Relaxed structures from a DFT study of Al(N(CH3)2)I2 adsorbed on Al/Sc-terminated Al3Sc(111)

They can include metastable forms and reference structures, such as a clean host or a free molecule. Learned potentials proposed many of the starting structures, and made any amorphous part.

A slab (Al49C2H6I2NSc16), relaxed in rev-vdW-DF2 with the first 32 atoms held:
76
Lattice="11.5808 0 0 -5.7904 10.0292 0 0 0 25" pbc="T T F"
Sc 0 0 6
Al 2.895 0 6
Sc 5.79 0 6
Al 8.686 0 6
Al -1.448 2.507 6
Al 1.448 2.507 6
Al 4.343 2.507 6
Al 7.238 2.507 6
Sc -2.895 5.015 6
Al 0 5.015 6
Sc 2.895 5.015 6
Al 5.79 5.015 6
Al -4.343 7.522 6
Al -1.448 7.522 6
Al 1.448 7.522 6
Al 4.343 7.522 6
Al 1.448 0.836 8.364
Al 4.343 0.836 8.364
Al 7.238 0.836 8.364
Al 10.133 0.836 8.364
Sc 0 3.343 8.364
Al 2.895 3.343 8.364
Sc 5.79 3.343 8.364
Al 8.686 3.343 8.364
Al -1.448 5.85 8.364
Al 1.448 5.85 8.364
Al 4.343 5.85 8.364
Al 7.238 5.85 8.364
Sc -2.895 8.358 8.364
Al 0 8.358 8.364
Sc 2.895 8.358 8.364
Al 5.79 8.358 8.364
Al -0.025 1.676 10.748
Sc 2.894 1.66 10.707
Al 5.81 1.67 10.747
Sc 8.682 1.675 10.694
Sc -0.002 6.689 10.707
Sc 5.788 6.692 10.709
Al -1.415 4.168 10.761
Al 1.447 4.199 10.774
Al 4.338 4.204 10.77
Al 7.197 4.167 10.768
Al -2.896 6.74 10.774
Al 2.893 6.703 10.838
Al -4.356 9.18 10.762
Al -1.44 9.179 10.763
Al 1.465 9.182 10.816
Al 4.317 9.181 10.822
Al 1.35 2.598 13.009
Al 4.437 2.606 13.009
Sc -2.896 5.036 13.042
Al -2.901 9.934 13.037
Sc 0.023 0.047 13.21
Sc 5.763 0.047 13.212
Al -1.47 2.571 13.185
Al 7.264 2.56 13.196
Al -0.05 5.018 13.205
Al 5.826 5.022 13.213
Al 8.678 0.007 13.25
Al -4.333 7.537 13.264
Al -1.452 7.525 13.271
Al 1.45 7.57 13.265
Al 4.338 7.561 13.276
Sc 2.896 4.989 13.352
Al 2.889 2.745 15.221
N 2.89 4.525 15.811
H 0.775 4.623 16.047
I 0.864 1.1 16.084
I 4.91 1.095 16.079
H 5.003 4.607 16.059
H 1.638 6.14 16.412
H 4.15 6.129 16.423
C 1.688 5.04 16.496
C 4.091 5.029 16.505
H 1.698 4.777 17.571
H 4.074 4.763 17.579

A slab (Al49C2H6I2NSc16), relaxed in rev-vdW-DF2 with the first 32 atoms held:
76
Lattice="11.5808 0 0 -5.7904 10.0292 0 0 0 25" pbc="T T F"
Sc 0 0 6
Al 2.895 0 6
Sc 5.79 0 6
Al 8.686 0 6
Al -1.448 2.507 6
Al 1.448 2.507 6
Al 4.343 2.507 6
Al 7.238 2.507 6
Sc -2.895 5.015 6
Al 0 5.015 6
Sc 2.895 5.015 6
Al 5.79 5.015 6
Al -4.343 7.522 6
Al -1.448 7.522 6
Al 1.448 7.522 6
Al 4.343 7.522 6
Al 1.448 0.836 8.364
Al 4.343 0.836 8.364
Al 7.238 0.836 8.364
Al 10.133 0.836 8.364
Sc 0 3.343 8.364
Al 2.895 3.343 8.364
Sc 5.79 3.343 8.364
Al 8.686 3.343 8.364
Al -1.448 5.85 8.364
Al 1.448 5.85 8.364
Al 4.343 5.85 8.364
Al 7.238 5.85 8.364
Sc -2.895 8.358 8.364
Al 0 8.358 8.364
Sc 2.895 8.358 8.364
Al 5.79 8.358 8.364
Sc 2.89 1.669 10.702
Sc 8.693 1.674 10.713
Sc -0.003 6.692 10.704
Sc 5.77 6.68 10.732
Al -4.332 9.199 10.741
Al 4.326 9.199 10.747
Al -0.001 1.726 10.78
Al 5.792 1.71 10.763
Al -1.437 4.185 10.81
Al 1.429 4.175 10.805
Al 4.342 4.161 10.76
Al 7.258 4.173 10.754
Al -2.901 6.695 10.819
Al 2.882 6.706 10.775
Al -1.485 9.174 10.769
Al 1.485 9.176 10.767
Sc 0.011 10.026 13.047
Sc 0.016 0.023 13.077
Al 5.852 4.92 13.062
Al -4.324 7.584 13.123
Al 4.331 7.635 13.122
Al -1.387 2.516 13.233
Al 4.375 2.484 13.182
Al 7.205 2.48 13.176
Al 0.046 4.996 13.224
Sc 2.959 5.037 13.171
Al 1.466 7.55 13.231
Al -1.432 7.568 13.212
Al -2.883 10.011 13.235
Al 1.464 2.523 13.268
Sc -2.897 5.017 13.335
Al 2.901 10.026 13.275
Al 7.098 6.375 15.423
N 8.411 5.034 15.714
I 4.421 5.553 15.844
H 7.017 3.429 15.91
H -1.61 6.46 16.027
H 8.718 2.985 16.216
H -1.139 4.758 16.286
C 7.961 3.779 16.352
C -1.953 5.493 16.421
I -4.377 8.302 17.11
H 7.804 3.921 17.438
H -2.142 5.612 17.504

A slab (Al49C2H6I2NSc16), relaxed in rev-vdW-DF2 with the first 32 atoms held:
76
Lattice="11.5808 0 0 -5.7904 10.0292 0 0 0 25" pbc="T T F"
Sc 0 0 6
Al 2.895 0 6
Sc 5.79 0 6
Al 8.686 0 6
Al -1.448 2.507 6
Al 1.448 2.507 6
Al 4.343 2.507 6
Al 7.238 2.507 6
Sc -2.895 5.015 6
Al 0 5.015 6
Sc 2.895 5.015 6
Al 5.79 5.015 6
Al -4.343 7.522 6
Al -1.448 7.522 6
Al 1.448 7.522 6
Al 4.343 7.522 6
Al 1.448 0.836 8.364
Al 4.343 0.836 8.364
Al 7.238 0.836 8.364
Al 10.133 0.836 8.364
Sc 0 3.343 8.364
Al 2.895 3.343 8.364
Sc 5.79 3.343 8.364
Al 8.686 3.343 8.364
Al -1.448 5.85 8.364
Al 1.448 5.85 8.364
Al 4.343 5.85 8.364
Al 7.238 5.85 8.364
Sc -2.895 8.358 8.364
Al 0 8.358 8.364
Sc 2.895 8.358 8.364
Al 5.79 8.358 8.364
Sc 2.894 1.664 10.709
Sc 8.673 1.666 10.718
Al 1.457 4.163 10.743
Sc 5.788 6.689 10.716
Al -1.484 9.191 10.745
Al 1.459 9.188 10.732
Al -0.005 1.699 10.769
Al 5.786 1.721 10.756
Al -1.464 4.173 10.756
Al 4.352 4.173 10.805
Al 7.219 4.171 10.792
Al -2.909 6.704 10.792
Sc -0.02 6.7 10.759
Al 2.895 6.689 10.77
Al -4.314 9.169 10.762
Al 4.297 9.164 10.775
Sc 5.793 0.016 13.016
Al -0.054 4.876 13.004
Sc 5.798 9.987 13.044
Al 1.494 7.599 13.075
Al 1.418 2.448 13.203
Al 10.173 2.418 13.193
Al 4.347 2.521 13.244
Al 7.181 2.486 13.208
Sc 2.836 5.011 13.206
Al 5.743 4.978 13.245
Sc 8.694 4.957 13.188
Al -4.317 7.498 13.201
Al -2.891 10.02 13.209
Al 4.331 7.515 13.265
Al 2.901 10.004 13.271
Al -1.521 7.633 13.566
Al -0.838 5.633 15.386
N -1.198 7.502 15.677
H 0.841 8.149 15.726
H -3.289 7.256 16.038
H -0.377 9.44 15.987
I 1.617 5.075 16.24
C -0.126 8.38 16.193
I 8.771 4.234 16.347
H -2.675 8.915 16.258
C -2.441 7.846 16.408
H -0.018 8.265 17.286
H -2.321 7.658 17.488

A slab (Al49C2H6I2NSc16), relaxed in rev-vdW-DF2 with the first 32 atoms held:
76
Lattice="11.5808 0 0 -5.7904 10.0292 0 0 0 25" pbc="T T F"
Sc 0 0 6
Al 2.895 0 6
Sc 5.79 0 6
Al 8.686 0 6
Al -1.448 2.507 6
Al 1.448 2.507 6
Al 4.343 2.507 6
Al 7.238 2.507 6
Sc -2.895 5.015 6
Al 0 5.015 6
Sc 2.895 5.015 6
Al 5.79 5.015 6
Al -4.343 7.522 6
Al -1.448 7.522 6
Al 1.448 7.522 6
Al 4.343 7.522 6
Al 1.448 0.836 8.364
Al 4.343 0.836 8.364
Al 7.238 0.836 8.364
Al 10.133 0.836 8.364
Sc 0 3.343 8.364
Al 2.895 3.343 8.364
Sc 5.79 3.343 8.364
Al 8.686 3.343 8.364
Al -1.448 5.85 8.364
Al 1.448 5.85 8.364
Al 4.343 5.85 8.364
Al 7.238 5.85 8.364
Sc -2.895 8.358 8.364
Al 0 8.358 8.364
Sc 2.895 8.358 8.364
Al 5.79 8.358 8.364
Al 5.79 1.694 10.737
Sc 8.675 1.669 10.717
Al 1.433 4.198 10.746
Sc -0.009 6.697 10.711
Sc 5.786 6.689 10.721
Al -1.466 9.171 10.743
Sc 2.896 1.648 10.755
Al -0.012 1.67 10.758
Al -1.432 4.174 10.763
Al 4.339 4.181 10.772
Al 7.185 4.158 10.778
Al -2.906 6.73 10.768
Al 2.893 6.706 10.811
Al -4.345 9.183 10.781
Al 1.482 9.173 10.75
Al 4.324 9.188 10.786
Sc 5.801 -0.001 13.018
Al 1.312 2.536 13.005
Sc 8.652 5.048 13.049
Al 4.422 2.522 13.075
Sc 11.533 0.042 13.18
Al 10.076 2.601 13.182
Al -0.069 5.012 13.198
Sc 2.862 4.97 13.206
Al -1.443 7.536 13.218
Al 1.456 7.532 13.248
Al -4.355 7.576 13.194
Al 2.841 9.986 13.188
Al 7.224 2.525 13.277
Al 5.768 5.001 13.262
Al 4.295 7.507 13.253
Al -2.846 9.92 13.561
Al 1.556 1.491 15.384
N 2.997 0.242 15.67
H 4.568 1.693 15.73
H -4.047 8.578 16.031
H -0.704 10.024 15.987
C 4.288 0.738 16.192
I 10.938 0.468 16.332
I 2.279 3.887 16.269
H -2.301 8.29 16.26
C -3.115 9.024 16.403
H 4.239 0.885 17.285
H -3.224 9.225 17.482

A slab (Al49C2H6I2NSc16), relaxed in rev-vdW-DF2 with the first 32 atoms held:
76
Lattice="11.5808 0 0 -5.7904 10.0292 0 0 0 25" pbc="T T F"
Sc 0 0 6
Al 2.895 0 6
Sc 5.79 0 6
Al 8.686 0 6
Al -1.448 2.507 6
Al 1.448 2.507 6
Al 4.343 2.507 6
Al 7.238 2.507 6
Sc -2.895 5.015 6
Al 0 5.015 6
Sc 2.895 5.015 6
Al 5.79 5.015 6
Al -4.343 7.522 6
Al -1.448 7.522 6
Al 1.448 7.522 6
Al 4.343 7.522 6
Al 1.448 0.836 8.364
Al 4.343 0.836 8.364
Al 7.238 0.836 8.364
Al 10.133 0.836 8.364
Sc 0 3.343 8.364
Al 2.895 3.343 8.364
Sc 5.79 3.343 8.364
Al 8.686 3.343 8.364
Al -1.448 5.85 8.364
Al 1.448 5.85 8.364
Al 4.343 5.85 8.364
Al 7.238 5.85 8.364
Sc -2.895 8.358 8.364
Al 0 8.358 8.364
Sc 2.895 8.358 8.364
Al 5.79 8.358 8.364
Sc 2.889 1.663 10.697
Al 5.809 1.674 10.747
Sc 8.7 1.663 10.684
Al 7.245 4.162 10.747
Sc -0.008 6.691 10.715
Sc 5.795 6.696 10.696
Al -0.001 1.72 10.772
Al -1.424 4.177 10.805
Al 1.427 4.181 10.825
Al 4.326 4.188 10.756
Al -2.889 6.707 10.786
Al 2.883 6.702 10.825
Al -4.322 9.182 10.754
Al -1.463 9.178 10.786
Al 1.461 9.174 10.805
Al 4.3 9.17 10.772
Al 4.308 2.529 13.002
Al 5.754 5.033 13
Sc 11.556 0.015 13.055
Al 7.238 2.507 13.083
Sc 5.76 0.041 13.198
Al -1.448 2.534 13.24
Al 1.394 2.494 13.219
Sc 8.635 5.021 13.198
Al -4.344 7.599 13.172
Al 4.328 7.575 13.219
Al -2.963 9.992 13.173
Al 2.873 10.016 13.24
Al -0.044 5.006 13.266
Al -1.471 7.536 13.275
Al 1.433 7.564 13.265
Sc 2.913 5.004 13.351
Al 4.864 3.88 15.24
N 3.299 4.783 15.774
H 2.148 3.004 16.022
H 4.265 6.668 16.024
I 5.076 1.31 16.116
I 7.196 4.982 16.115
H 1.281 4.517 16.395
H 2.521 6.665 16.394
C 2.256 4.003 16.47
C 3.453 6.076 16.471
H 2.498 3.878 17.543
H 3.68 5.928 17.544
